Relaxed structures from a DFT study of a vacancy of Zn next to a vacancy of Zn in InGaZnO4 (P2/m)

They can include metastable forms and reference structures, such as a clean host or a free molecule. Learned potentials proposed many of the starting structures, and made any amorphous part.

A periodic cell (Ga24In24O96Zn22, charge -1, net moment 1 μB), relaxed in HSE06:
166
Lattice="-9.4983 3.2922 -8.6329 -2.0037 -9.8765 8.6329 -7.7547 6.5843 8.6329" pbc="T T T"
O -11.447 4.948 -5.438
O -8.599 3.309 -5.315
In -7.631 1.644 -4.363
In -10.509 3.282 -4.35
In -10.496 0.026 -4.345
O -6.679 0.001 -3.334
O -12.391 3.288 -3.3
O -9.545 -1.633 -3.204
O -9.548 1.66 -3.193
Ga -9.539 -1.641 -1.269
Zn -12.436 0.008 -1.303
Zn -6.714 0.024 -1.35
Ga -9.55 1.659 -1.266
Zn -12.441 3.291 -1.312
Zn -6.698 3.294 -1.343
Ga -9.552 4.94 -1.257
Zn -12.461 6.584 -1.293
Ga -3.797 1.636 -1.242
Ga -15.302 8.211 -1.239
O -10.45 -3.286 -1.057
O -4.751 0.015 -1.067
O -10.442 0.014 -1.018
O -10.448 3.296 -1.006
O -7.703 -1.62 -0.912
O -13.441 1.645 -0.885
O -7.723 1.666 -0.894
O -13.441 4.925 -0.892
O -9.539 -4.93 0.919
O -9.531 -1.661 0.93
O -3.788 1.616 0.931
O -12.537 -3.295 1.04
O -6.77 -3.296 1.035
O -3.849 -1.648 0.976
O -12.547 -0.016 1.042
O -9.549 1.645 1.016
O -9.556 4.938 1.041
O -12.555 6.603 1.041
O -15.273 8.284 0.968
Ga -1.958 -1.665 1.13
O -6.817 0.031 1.106
O -1.019 0.008 1.094
O -12.505 3.289 1.11
O -6.791 3.291 1.139
O -15.273 4.936 1.09
Ga -7.697 -4.928 1.231
Ga -13.45 -1.654 1.246
Ga -13.456 1.647 1.24
Ga -13.447 4.94 1.246
Zn -16.341 6.592 1.162
Zn -10.562 -6.573 1.324
Zn -10.555 -3.29 1.332
Zn -4.788 -3.317 1.311
Ga -7.691 -1.648 1.26
Zn -10.566 -0.026 1.298
Ga -7.719 1.661 1.299
Zn -4.835 -0.005 1.364
Zn -10.551 3.286 1.381
O -7.703 -4.941 3.181
O -13.468 -1.67 3.19
O -7.679 -1.681 3.188
O -1.974 -1.627 3.183
O -13.44 1.647 3.191
O -13.386 4.945 3.214
O -13.437 8.254 3.191
O -10.607 -3.303 3.321
O -4.834 -3.336 3.302
O -10.674 -0.073 3.28
O -7.742 1.733 3.3
O -16.382 3.277 3.271
O -4.763 3.288 3.27
O -7.768 4.833 3.322
O -16.366 6.611 3.274
O -10.653 6.653 3.29
O -4.895 0.011 3.353
O -10.492 3.273 3.449
In -6.616 3.278 4.232
In -15.393 4.942 4.198
In -9.711 5.052 4.249
In -6.749 -6.572 4.303
In -9.625 -4.949 4.314
In -12.505 -3.304 4.328
In -6.745 -3.299 4.301
In -15.366 -1.645 4.342
In -3.873 -1.65 4.287
In -12.543 -0.033 4.301
In -9.69 1.494 4.31
In -3.85 1.628 4.325
In -15.391 1.659 4.267
In -12.513 3.293 4.334
In -12.53 6.615 4.339
In -3.886 -4.927 4.42
In -9.624 -1.678 4.351
In -6.78 -0.023 4.43
O -8.651 -6.598 5.318
O -2.901 -6.602 5.345
O -14.404 -3.298 5.344
O -8.642 -3.34 5.324
O -2.891 -3.263 5.348
O -8.681 -0.062 5.255
O -14.422 0.015 5.316
O -14.432 3.313 5.289
O -5.795 -8.207 5.442
O -11.555 -4.948 5.45
O -5.775 -1.687 5.446
O -17.307 1.634 5.436
O -11.64 1.608 5.413
O -5.792 1.684 5.418
O -11.538 4.956 5.435
O -5.826 -4.942 5.467
O -11.58 -1.67 5.454
O -9.098 2.562 6.224
Zn -2.938 -6.599 7.329
Zn -8.692 -3.256 7.297
Zn -14.439 0.018 7.305
Ga -11.602 1.674 7.328
O -9.646 2.096 7.298
Zn -14.471 3.319 7.273
Zn -8.696 6.538 7.307
Ga -5.815 -4.929 7.415
Ga -11.538 -1.653 7.393
Ga -5.801 -1.628 7.4
Ga -17.307 1.641 7.38
Ga -5.806 1.656 7.374
Ga -11.555 4.963 7.4
O -12.495 3.318 7.544
O -6.728 -6.592 7.619
O -12.474 -3.311 7.629
O -6.722 -3.286 7.611
O -18.212 -0.005 7.556
O -12.453 0.009 7.579
O -6.558 0.014 7.645
O -3.96 -8.238 7.714
O -3.962 -4.943 7.684
O -15.45 -1.614 7.691
O -15.463 1.664 7.693
O -6.568 3.29 7.676
O -9.722 -4.955 7.757
O -9.775 -1.779 7.818
O -9.781 5.037 7.786
O -11.4 1.67 9.386
O -5.787 -4.942 9.548
O -5.795 -1.681 9.616
O -11.593 -1.605 9.627
O -14.519 0.027 9.67
O -8.844 0.046 9.748
O -8.806 -3.333 9.822
Ga -9.715 -1.625 9.78
Zn -6.863 0.006 9.782
O -8.822 3.274 9.815
Ga -3.945 -8.247 9.867
Zn -6.792 -6.598 9.909
Ga -9.72 -4.949 9.882
Zn -12.584 -3.258 9.916
Ga -15.447 -1.621 9.871
Zn -12.532 0.06 9.937
Zn -6.826 -3.301 9.967
Ga -9.648 1.661 10.051
O -9.718 -1.656 11.829
O -12.598 0.068 11.935
O -9.752 1.644 11.926
O -6.863 -3.325 11.964
In -8.77 -3.29 12.943
In -11.627 -1.605 12.907
In -8.749 -0.016 12.948
O -10.687 -3.309 13.939
O -7.831 -4.973 14.051

A periodic cell (Ga24In24O96Zn22, charge -3, net moment 1 μB), relaxed in HSE06:
166
Lattice="-9.4983 3.2922 -8.6329 -2.0037 -9.8765 8.6329 -7.7547 6.5843 8.6329" pbc="T T T"
O -11.457 4.964 -5.437
O -8.596 3.324 -5.299
In -10.506 0.013 -4.414
In -7.63 1.641 -4.342
In -10.513 3.295 -4.329
O -9.555 -1.649 -3.257
O -6.665 -0.018 -3.341
O -12.41 3.306 -3.31
O -9.562 1.645 -3.213
Zn -6.711 -0.007 -1.352
Ga -9.553 -1.648 -1.328
Zn -12.423 -0.007 -1.344
Ga -9.555 1.645 -1.267
Zn -12.451 3.294 -1.314
Zn -6.695 3.295 -1.31
Zn -12.467 6.586 -1.304
Ga -15.3 8.221 -1.258
Ga -3.792 1.633 -1.238
Ga -9.557 4.943 -1.231
O -10.454 -3.286 -1.061
O -10.449 -0.012 -1.067
O -10.461 3.288 -1.064
O -4.742 0.01 -1.043
O -7.717 1.641 -0.96
O -7.729 -1.654 -0.949
O -13.429 1.621 -0.921
O -13.45 4.937 -0.894
O -9.547 -4.913 0.941
O -9.547 -1.636 0.945
O -9.541 1.645 0.907
O -3.791 1.641 0.937
O -9.544 4.925 0.923
O -6.805 -3.301 1.03
O -3.854 -1.655 0.993
O -6.808 -0.008 1.015
O -12.525 3.284 1.048
O -6.789 3.288 1.005
O -15.28 8.287 0.99
O -12.529 -3.289 1.052
Ga -1.966 -1.652 1.138
O -12.523 -0.013 1.051
O -1.02 0.022 1.1
O -15.28 4.94 1.113
Zn -16.352 6.592 1.148
O -12.543 6.596 1.062
Ga -13.439 -1.647 1.248
Ga -13.441 1.639 1.24
Ga -13.456 4.936 1.237
Zn -10.561 -6.563 1.336
Ga -7.715 -4.933 1.259
Zn -10.552 -3.271 1.347
Zn -4.829 -3.305 1.336
Ga -7.711 -1.653 1.25
Zn -4.834 -0.002 1.329
Ga -7.704 1.642 1.262
Zn -10.545 0.006 1.365
Zn -10.554 3.278 1.372
O -7.705 -4.941 3.206
O -7.679 -1.68 3.177
O -13.459 -1.647 3.191
O -1.975 -1.605 3.179
O -13.436 1.642 3.192
O -7.665 1.646 3.166
O -13.397 4.934 3.201
O -7.688 4.95 3.166
O -13.428 8.234 3.209
O -10.597 -3.267 3.339
O -4.862 -3.318 3.321
O -10.618 0.026 3.336
O -4.874 0.008 3.315
O -16.355 3.266 3.254
O -10.612 3.259 3.339
O -4.862 3.305 3.307
O -10.597 6.541 3.34
O -16.354 6.619 3.264
In -15.384 4.939 4.181
In -6.753 -6.59 4.337
In -9.63 -4.927 4.344
In -3.874 -4.944 4.339
In -12.507 -3.284 4.329
In -6.752 -3.29 4.328
In -15.385 -1.642 4.324
In -3.874 -1.641 4.285
In -12.499 0.009 4.318
In -15.382 1.656 4.271
In -3.887 1.653 4.306
In -12.496 3.287 4.326
In -6.776 3.295 4.346
In -12.497 6.572 4.334
In -9.613 -1.612 4.368
In -6.773 0 4.353
In -9.611 4.898 4.379
In -9.587 1.645 4.466
O -8.654 -6.594 5.329
O -2.89 -6.604 5.308
O -14.414 -3.285 5.328
O -8.644 -3.302 5.335
O -2.891 -3.282 5.306
O -14.405 0.015 5.311
O -8.629 -0.025 5.277
O -14.419 3.305 5.288
O -8.627 3.309 5.286
O -11.566 -4.931 5.447
O -5.775 -1.662 5.433
O -11.583 -1.647 5.448
O -17.31 1.65 5.411
O -5.776 1.655 5.417
O -5.791 -8.24 5.451
O -5.804 -4.945 5.455
O -11.582 1.644 5.481
O -11.567 4.934 5.465
Zn -2.935 -6.6 7.288
Zn -8.694 -3.227 7.323
Zn -14.451 0.011 7.299
Ga -17.313 1.646 7.347
Ga -5.814 1.651 7.34
Zn -14.462 3.296 7.272
Zn -8.69 6.527 7.299
Ga -5.799 -4.936 7.4
Ga -11.568 -1.656 7.39
Ga -5.786 -1.628 7.378
Ga -11.585 1.645 7.411
Ga -11.56 4.943 7.399
O -6.706 -6.591 7.586
O -12.495 -3.302 7.594
O -6.697 -3.287 7.582
O -18.206 0.006 7.586
O -12.483 -0.007 7.6
O -12.49 3.296 7.594
O -3.953 -8.232 7.718
O -9.714 -4.931 7.692
O -3.948 -4.946 7.689
O -15.451 -1.619 7.712
O -6.537 0.008 7.674
O -9.706 1.65 7.718
O -15.478 1.651 7.684
O -6.54 3.292 7.685
O -9.802 -1.732 7.792
O -9.792 5.045 7.805
O -5.781 -4.954 9.55
O -5.771 -1.691 9.603
O -11.608 -1.646 9.64
O -11.56 1.644 9.552
O -8.771 -3.304 9.689
O -14.554 0.02 9.693
Ga -9.722 -1.629 9.76
O -8.833 0.013 9.799
Zn -6.854 -0.001 9.772
O -8.833 3.29 9.815
Ga -3.944 -8.233 9.871
Ga -9.697 -4.93 9.871
Zn -6.81 -3.298 9.95
Ga -15.458 -1.637 9.887
Ga -9.692 1.651 9.856
Zn -6.819 -6.589 9.961
Zn -12.572 -3.307 9.983
Zn -12.576 0.007 9.976
O -9.721 -1.676 11.798
O -9.754 1.645 11.836
O -6.846 -3.305 11.938
O -12.62 0.002 11.966
In -8.761 -0.011 12.848
In -8.763 -3.292 12.912
In -11.618 -1.664 12.916
O -10.645 -3.285 13.955
O -7.795 -4.916 14.064

A periodic cell (Ga24In24O96Zn22, charge -1, net moment 1 μB), relaxed in DD-r2SCAN (24.7% exact exchange):
166
Lattice="-9.4467 3.2725 -8.5453 -1.9887 -9.8174 8.5453 -7.7065 6.545 8.5453" pbc="T T T"
O -11.386 4.914 -5.383
O -8.553 3.286 -5.264
In -10.438 0.023 -4.301
In -7.588 1.631 -4.32
In -10.451 3.26 -4.303
O -6.643 -0.003 -3.296
O -12.322 3.261 -3.262
O -9.49 -1.626 -3.168
O -9.495 1.645 -3.157
Zn -12.365 0.002 -1.28
Zn -6.675 0.021 -1.324
Zn -12.372 3.266 -1.29
Zn -6.659 3.27 -1.317
Zn -12.39 6.542 -1.271
Ga -9.485 -1.636 -1.246
Ga -9.499 1.645 -1.245
Ga -3.778 1.621 -1.223
Ga -9.5 4.908 -1.227
Ga -15.219 8.163 -1.217
O -4.724 0.011 -1.052
O -10.39 -3.27 -1.045
O -10.383 0.008 -1.002
O -10.391 3.27 -0.988
O -7.658 -1.616 -0.903
O -13.37 1.629 -0.877
O -7.683 1.652 -0.883
O -13.368 4.892 -0.883
O -9.481 -4.902 0.912
O -9.472 -1.657 0.919
O -3.767 1.603 0.928
O -12.464 -3.28 1.027
O -6.727 -3.279 1.025
O -3.824 -1.641 0.967
O -12.478 -0.022 1.027
O -9.493 1.629 1.012
O -9.499 4.906 1.02
O -12.483 6.56 1.028
O -15.183 8.231 0.959
Ga -1.944 -1.658 1.119
O -6.778 0.026 1.088
O -1.014 0.005 1.081
O -12.437 3.264 1.093
O -6.752 3.266 1.12
O -15.187 4.904 1.06
Ga -7.65 -4.901 1.213
Ga -13.372 -1.651 1.231
Ga -7.643 -1.641 1.245
Ga -13.378 1.631 1.222
Ga -13.37 4.906 1.226
Zn -16.251 6.553 1.151
Zn -10.503 -6.535 1.303
Zn -10.496 -3.274 1.316
Zn -4.756 -3.305 1.286
Zn -10.508 -0.033 1.274
Zn -4.81 -0.008 1.346
Ga -7.672 1.646 1.283
Zn -10.494 3.264 1.355
O -7.658 -4.917 3.145
O -1.962 -1.62 3.147
O -13.392 -1.666 3.158
O -7.636 -1.67 3.158
O -10.614 -0.086 3.24
O -13.36 1.631 3.156
O -16.287 3.255 3.232
O -4.747 3.264 3.245
O -13.313 4.912 3.174
O -16.27 6.567 3.235
O -13.357 8.201 3.155
O -10.546 -3.288 3.289
O -4.802 -3.325 3.262
O -4.872 0.006 3.321
O -7.693 1.717 3.264
O -7.726 4.795 3.288
O -10.588 6.601 3.256
O -10.438 3.253 3.399
In -3.852 -1.645 4.242
In -9.635 1.482 4.244
In -15.301 1.643 4.221
In -6.588 3.252 4.216
In -15.303 4.909 4.159
In -9.653 5.009 4.223
In -6.709 -6.537 4.259
In -9.569 -4.924 4.275
In -12.433 -3.29 4.289
In -6.705 -3.285 4.254
In -9.569 -1.672 4.318
In -15.279 -1.641 4.301
In -12.469 -0.039 4.26
In -3.833 1.614 4.286
In -12.44 3.269 4.285
In -12.457 6.57 4.293
In -3.862 -4.902 4.383
In -6.744 -0.027 4.402
O -8.64 -0.056 5.211
O -14.347 3.288 5.237
O -8.599 -6.565 5.269
O -2.883 -6.571 5.296
O -14.322 -3.283 5.296
O -8.588 -3.326 5.275
O -2.872 -3.246 5.298
O -14.338 0.011 5.268
O -5.759 -8.163 5.388
O -11.489 -4.925 5.404
O -5.793 -4.917 5.414
O -11.515 -1.664 5.404
O -5.741 -1.689 5.395
O -17.204 1.62 5.382
O -11.564 1.594 5.357
O -5.758 1.667 5.376
O -11.477 4.921 5.384
O -9.055 2.614 6.096
Zn -8.638 -3.246 7.234
Zn -14.347 0.017 7.241
O -9.565 2.143 7.183
Zn -14.379 3.295 7.207
Zn -8.64 6.5 7.242
Zn -2.916 -6.565 7.265
Ga -5.782 -4.909 7.346
Ga -11.471 -1.645 7.328
Ga -5.771 -1.629 7.332
Ga -17.204 1.63 7.311
Ga -5.779 1.641 7.322
Ga -11.515 1.665 7.253
Ga -11.489 4.929 7.333
O -6.687 -6.56 7.544
O -6.681 -3.276 7.544
O -18.104 -0.003 7.489
O -12.372 0.012 7.504
O -12.417 3.292 7.471
O -3.937 -8.193 7.638
O -3.94 -4.919 7.603
O -12.401 -3.291 7.556
O -15.362 -1.605 7.614
O -6.525 0.003 7.562
O -15.371 1.652 7.617
O -6.539 3.271 7.593
O -9.663 -4.929 7.677
O -9.715 -1.772 7.734
O -9.722 5.004 7.702
O -11.313 1.659 9.276
O -5.75 -4.922 9.456
O -5.759 -1.676 9.523
O -11.52 -1.599 9.531
O -14.427 0.024 9.567
O -8.79 0.043 9.643
O -8.755 -3.319 9.723
Ga -9.651 -1.619 9.681
Zn -6.825 -0.001 9.683
O -8.768 3.252 9.715
Ga -3.919 -8.201 9.765
Zn -6.754 -6.565 9.814
Ga -9.659 -4.926 9.787
Zn -12.509 -3.243 9.812
Ga -15.35 -1.613 9.763
Zn -12.451 0.063 9.824
Zn -6.786 -3.289 9.857
Ga -9.581 1.648 9.948
O -9.655 -1.648 11.704
O -6.82 -3.311 11.838
O -12.519 0.066 11.808
O -9.692 1.629 11.806
In -8.715 -3.275 12.807
In -11.557 -1.601 12.772
In -8.694 -0.019 12.821
O -10.619 -3.29 13.801
O -7.783 -4.94 13.916

A periodic cell (Ga24In24O96Zn22, charge -3, net moment 1 μB), relaxed in DD-r2SCAN (24.7% exact exchange):
166
Lattice="-9.4467 3.2725 -8.5453 -1.9887 -9.8174 8.5453 -7.7065 6.545 8.5453" pbc="T T T"
O -11.393 4.935 -5.38
O -8.55 3.305 -5.245
In -10.448 0.013 -4.366
In -7.587 1.633 -4.295
In -10.454 3.276 -4.279
O -6.628 -0.017 -3.299
O -12.34 3.285 -3.268
O -9.501 -1.637 -3.214
O -9.509 1.635 -3.174
Ga -9.499 -1.635 -1.298
Zn -12.35 -0.006 -1.315
Zn -6.672 -0.005 -1.324
Zn -12.38 3.275 -1.288
Zn -6.656 3.276 -1.286
Zn -12.396 6.547 -1.278
Ga -9.502 1.637 -1.243
Ga -3.773 1.622 -1.215
Ga -9.503 4.913 -1.208
Ga -15.217 8.176 -1.231
O -10.394 -3.263 -1.04
O -10.389 -0.009 -1.046
O -4.715 0.01 -1.024
O -10.402 3.27 -1.045
O -7.685 -1.643 -0.933
O -13.356 1.612 -0.905
O -7.674 1.633 -0.948
O -13.378 4.907 -0.881
O -9.49 -4.881 0.936
O -9.489 -1.625 0.937
O -9.484 1.636 0.903
O -3.768 1.632 0.934
O -9.486 4.895 0.92
O -12.457 -3.269 1.042
O -6.764 -3.279 1.022
O -3.829 -1.643 0.988
O -12.449 -0.013 1.041
O -6.77 -0.005 1.007
O -12.452 3.264 1.039
O -6.751 3.269 0.999
O -15.19 8.238 0.985
Ga -1.952 -1.643 1.132
O -1.015 0.021 1.089
O -15.193 4.911 1.094
Zn -16.26 6.555 1.143
O -12.471 6.556 1.052
Ga -7.667 -4.902 1.242
Ga -13.36 -1.637 1.234
Ga -7.663 -1.641 1.238
Ga -13.361 1.63 1.225
Ga -13.377 4.906 1.222
Zn -10.502 -6.522 1.317
Zn -4.799 -3.286 1.316
Zn -10.493 -3.25 1.33
Zn -10.484 0.008 1.349
Zn -4.809 0 1.315
Ga -7.658 1.634 1.254
Zn -10.493 3.259 1.357
O -7.635 -1.667 3.149
O -1.963 -1.593 3.148
O -7.622 1.637 3.144
O -7.643 4.918 3.141
O -7.659 -4.911 3.173
O -13.38 -1.636 3.161
O -13.356 1.632 3.161
O -16.258 3.247 3.222
O -13.32 4.905 3.168
O -16.257 6.58 3.231
O -13.348 8.185 3.177
O -4.832 -3.3 3.287
O -10.535 -3.246 3.306
O -10.553 0.027 3.306
O -4.848 0.008 3.285
O -10.546 3.239 3.31
O -4.836 3.287 3.279
O -10.535 6.501 3.307
In -15.294 4.91 4.146
In -3.852 -1.631 4.245
In -15.291 1.646 4.232
In -6.712 -6.549 4.296
In -9.573 -4.897 4.304
In -3.849 -4.914 4.303
In -12.433 -3.264 4.29
In -6.712 -3.27 4.287
In -15.295 -1.632 4.286
In -9.557 -1.603 4.335
In -12.425 0.008 4.279
In -6.733 0 4.325
In -3.865 1.643 4.269
In -12.422 3.268 4.286
In -6.736 3.276 4.32
In -9.555 4.87 4.346
In -12.424 6.534 4.293
In -9.531 1.635 4.435
O -8.58 -0.027 5.241
O -14.334 3.286 5.243
O -8.601 -6.554 5.281
O -2.871 -6.565 5.264
O -14.329 -3.265 5.284
O -8.591 -3.285 5.288
O -2.872 -3.26 5.261
O -14.32 0.016 5.266
O -8.578 3.292 5.25
O -5.756 -8.19 5.402
O -11.498 -4.901 5.4
O -5.77 -4.916 5.407
O -5.739 -1.657 5.386
O -11.517 -1.637 5.402
O -17.208 1.643 5.365
O -11.517 1.635 5.434
O -5.74 1.645 5.376
O -11.503 4.906 5.417
Zn -2.914 -6.562 7.229
Zn -14.363 0.013 7.239
Zn -14.373 3.278 7.212
Zn -8.635 6.488 7.24
Ga -5.765 -4.909 7.335
Zn -8.639 -3.208 7.261
Ga -11.5 -1.645 7.328
Ga -5.754 -1.621 7.316
Ga -17.212 1.64 7.286
Ga -11.513 1.636 7.347
Ga -5.787 1.641 7.287
Ga -11.492 4.913 7.336
O -6.665 -6.553 7.517
O -12.42 -3.282 7.527
O -6.656 -3.271 7.516
O -18.099 0.011 7.52
O -12.407 -0.006 7.533
O -12.414 3.276 7.527
O -3.929 -8.183 7.644
O -9.656 -4.901 7.617
O -3.925 -4.917 7.616
O -15.362 -1.609 7.639
O -6.504 0.003 7.599
O -15.386 1.643 7.613
O -9.637 1.641 7.629
O -6.506 3.276 7.61
O -9.741 -1.718 7.713
O -9.732 5.009 7.725
O -5.743 -4.926 9.461
O -5.733 -1.681 9.513
O -11.534 -1.637 9.546
O -11.479 1.635 9.453
O -8.718 -3.285 9.594
O -14.464 0.021 9.595
Ga -9.659 -1.619 9.667
O -8.778 0.012 9.708
Zn -6.814 -0.004 9.68
O -8.779 3.271 9.723
Ga -3.917 -8.184 9.771
Ga -9.636 -4.901 9.774
Zn -6.769 -3.28 9.846
Ga -15.362 -1.626 9.784
Ga -9.624 1.641 9.757
Zn -6.78 -6.55 9.861
Zn -12.497 -3.289 9.877
Zn -12.498 0.009 9.869
O -9.66 -1.667 11.68
O -9.694 1.636 11.72
O -6.802 -3.285 11.819
O -12.541 0.004 11.844
In -8.705 -0.01 12.722
In -8.707 -3.272 12.788
In -11.547 -1.654 12.789
O -10.579 -3.261 13.823
O -7.744 -4.882 13.932

A periodic cell (Ga24In24O96Zn22, charge -1, net moment 1 μB), relaxed in r2SCAN:
166
Lattice="-9.5138 3.2959 -8.5977 -2.0024 -9.8877 8.5977 -7.7605 6.5918 8.5977" pbc="T T T"
O -11.467 4.949 -5.419
O -8.614 3.309 -5.302
In -10.511 0.024 -4.324
In -7.641 1.643 -4.344
In -10.524 3.284 -4.327
O -6.69 -0.003 -3.309
O -12.41 3.284 -3.276
O -9.555 -1.637 -3.182
O -9.561 1.656 -3.172
Zn -12.455 0.003 -1.284
Zn -6.722 0.021 -1.329
Zn -12.458 3.29 -1.297
Zn -6.706 3.294 -1.323
Zn -12.477 6.588 -1.277
Ga -9.552 -1.649 -1.247
Ga -3.806 1.633 -1.227
Ga -9.567 1.656 -1.245
Ga -9.567 4.943 -1.227
Ga -15.328 8.218 -1.219
O -4.762 0.011 -1.053
O -10.469 -3.295 -1.047
O -10.463 0.008 -1.003
O -10.471 3.293 -0.991
O -7.707 -1.628 -0.906
O -13.462 1.644 -0.881
O -7.733 1.664 -0.887
O -13.458 4.927 -0.887
O -9.552 -4.938 0.915
O -9.542 -1.67 0.92
O -3.796 1.614 0.931
O -12.546 -3.305 1.027
O -6.769 -3.302 1.026
O -3.853 -1.653 0.967
O -12.561 -0.022 1.027
O -9.563 1.641 1.009
O -9.568 4.941 1.013
O -12.565 6.606 1.031
O -15.293 8.288 0.962
Ga -1.957 -1.672 1.128
O -6.819 0.027 1.088
O -1.015 0.003 1.082
O -12.52 3.288 1.096
O -6.795 3.291 1.12
O -15.297 4.938 1.055
Ga -7.702 -4.937 1.216
Ga -13.466 -1.663 1.233
Ga -7.695 -1.652 1.248
Ga -13.472 1.643 1.226
Ga -13.463 4.941 1.23
Zn -16.365 6.599 1.16
Zn -10.575 -6.583 1.308
Zn -10.569 -3.298 1.322
Zn -4.789 -3.331 1.289
Zn -10.582 -0.033 1.278
Ga -7.724 1.659 1.284
Zn -4.843 -0.008 1.352
Zn -10.567 3.288 1.357
O -7.714 -4.952 3.161
O -13.487 -1.68 3.173
O -7.692 -1.679 3.174
O -1.976 -1.632 3.162
O -13.458 1.641 3.171
O -16.402 3.279 3.244
O -13.411 4.948 3.19
O -16.384 6.613 3.247
O -13.451 8.259 3.171
O -10.62 -3.31 3.302
O -4.835 -3.349 3.275
O -10.688 -0.086 3.251
O -4.907 0.005 3.334
O -7.747 1.724 3.278
O -4.785 3.286 3.26
O -7.781 4.83 3.302
O -10.659 6.643 3.271
O -10.514 3.278 3.407
In -15.41 1.654 4.249
In -6.64 3.274 4.249
In -15.412 4.944 4.19
In -6.755 -6.584 4.283
In -9.637 -4.959 4.302
In -12.52 -3.313 4.317
In -6.752 -3.307 4.278
In -15.388 -1.654 4.326
In -9.637 -1.682 4.344
In -3.881 -1.656 4.269
In -12.558 -0.04 4.284
In -9.703 1.494 4.269
In -3.862 1.626 4.312
In -12.528 3.292 4.308
In -9.719 5.038 4.261
In -12.544 6.616 4.32
In -3.89 -4.938 4.409
In -6.794 -0.026 4.429
O -8.659 -6.611 5.307
O -2.904 -6.619 5.336
O -14.423 -3.307 5.334
O -8.648 -3.347 5.312
O -2.893 -3.268 5.338
O -8.704 -0.054 5.261
O -14.44 0.01 5.307
O -14.448 3.31 5.277
O -5.798 -8.221 5.423
O -11.569 -4.96 5.44
O -11.595 -1.673 5.44
O -5.783 -1.7 5.432
O -17.325 1.63 5.419
O -11.648 1.604 5.388
O -5.799 1.677 5.417
O -11.56 4.953 5.422
O -5.835 -4.951 5.45
O -9.11 2.642 6.12
O -9.621 2.16 7.233
Zn -2.938 -6.612 7.314
Zn -8.701 -3.267 7.279
Zn -14.446 0.016 7.288
Ga -11.591 1.678 7.297
Zn -14.479 3.317 7.255
Zn -8.702 6.544 7.293
Ga -5.826 -4.942 7.394
Ga -11.55 -1.656 7.379
Ga -5.815 -1.636 7.382
Ga -17.327 1.639 7.36
Ga -5.821 1.653 7.378
Ga -11.569 4.965 7.386
O -18.238 -0.006 7.541
O -12.507 3.314 7.525
O -6.739 -6.606 7.595
O -12.493 -3.313 7.606
O -6.736 -3.297 7.596
O -12.462 0.015 7.557
O -6.588 0.005 7.61
O -6.599 3.293 7.642
O -3.962 -8.253 7.687
O -9.725 -4.962 7.723
O -3.966 -4.954 7.654
O -15.466 -1.618 7.664
O -15.477 1.663 7.666
O -9.784 5.031 7.746
O -9.775 -1.778 7.779
O -11.39 1.671 9.336
O -5.794 -4.957 9.513
O -5.804 -1.686 9.575
O -11.604 -1.61 9.583
O -14.523 0.024 9.621
Ga -9.718 -1.628 9.74
O -8.847 0.046 9.693
Zn -6.874 -0.001 9.744
Ga -3.945 -8.261 9.822
Ga -9.725 -4.961 9.843
O -8.813 -3.342 9.782
Ga -15.457 -1.625 9.819
O -8.823 3.274 9.771
Zn -6.802 -6.612 9.873
Zn -12.595 -3.266 9.872
Zn -6.834 -3.311 9.912
Zn -12.537 0.066 9.879
Ga -9.644 1.66 10.009
O -9.723 -1.657 11.771
O -6.866 -3.333 11.902
O -12.605 0.066 11.872
O -9.758 1.64 11.88
In -8.777 -3.299 12.884
In -11.638 -1.614 12.852
In -8.754 -0.019 12.904
O -10.691 -3.313 13.895
O -7.837 -4.974 14.006
